Relaxed crystal structures

Co2BeGe2 (P-3m1), relaxed in r2SCAN:
{"group": "P-3m1", "cell": {"a": 3.818, "c": 4.747}, "sites": [["Be", "1a", 0, 0, 0], ["Co", "2d", "1/3", "2/3", 0.153], ["Ge", "2d", "1/3", "2/3", 0.6595]]}

VCr2Ge2 (Pbcm), relaxed in r2SCAN:
{"group": "Pbcm", "cell": {"a": 7.51, "b": 7.707, "c": 5.181}, "sites": [["V", "4d", 0.2803, 0.362, 0.25], ["Cr", "4d", 0.1098, -0.0002, 0.25], ["Cr", "4c", 0.6446, 0.25, 0], ["Ge", "4d", 0.4278, 0.051, 0.25], ["Ge", "4c", 0.9885, 0.25, 0]]}

Co2BeGe2 (P-4c2), relaxed in r2SCAN:
{"group": "P-4c2", "cell": {"a": 5.309, "c": 8.519}, "sites": [["Co", "2b", 0.5, 0.5, 0.25], ["Co", "2c", 0, 0, 0], ["Co", "4i", 0, 0.5, 0.1383], ["Be", "4f", 0.1671, 0.1671, 0.75], ["Ge", "8j", 0.3451, 0.1986, 0.0943]]}

Co2BeGe2 (Pnma), relaxed in r2SCAN:
{"group": "Pnma", "cell": {"a": 6.326, "b": 4.984, "c": 7.317}, "sites": [["Co", "8d", 0.2274, 0.0044, 0.1241], ["Be", "4c", 0.9103, 0.25, 0.1282], ["Ge", "4c", 0.5554, 0.25, 0.0876], ["Ge", "4c", 0.6013, 0.25, 0.6462]]}

Ni2BeGe2 (Pnma), relaxed in r2SCAN:
{"group": "Pnma", "cell": {"a": 6.457, "b": 4.953, "c": 7.492}, "sites": [["Ni", "8d", 0.2292, 0.0028, 0.1255], ["Be", "4c", 0.9108, 0.25, 0.1283], ["Ge", "4c", 0.5563, 0.25, 0.0893], ["Ge", "4c", 0.6014, 0.25, 0.642]]}

Fe2BeGe2 (Pnma), relaxed in r2SCAN:
{"group": "Pnma", "cell": {"a": 6.616, "b": 4.931, "c": 7.574}, "sites": [["Fe", "8d", 0.227, 0.0025, 0.1217], ["Be", "4c", 0.9056, 0.25, 0.1343], ["Ge", "4c", 0.5561, 0.25, 0.0907], ["Ge", "4c", 0.5994, 0.25, 0.6432]]}

Co2BeGe2 (I4/mmm), relaxed in r2SCAN:
{"group": "I4/mmm", "cell": {"a": 3.043, "c": 12.814}, "sites": [["Be", "2a", 0, 0, 0], ["Co", "4e", 0, 0, 0.3977], ["Ge", "4e", 0, 0, 0.1847]]}

Co2BeGe2 (I4/mmm), no spin, relaxed in r2SCAN:
{"group": "I4/mmm", "cell": {"a": 3.04, "c": 12.528}, "sites": [["Be", "2a", 0, 0, 0], ["Co", "4e", 0, 0, 0.3973], ["Ge", "4e", 0, 0, 0.1851]]}
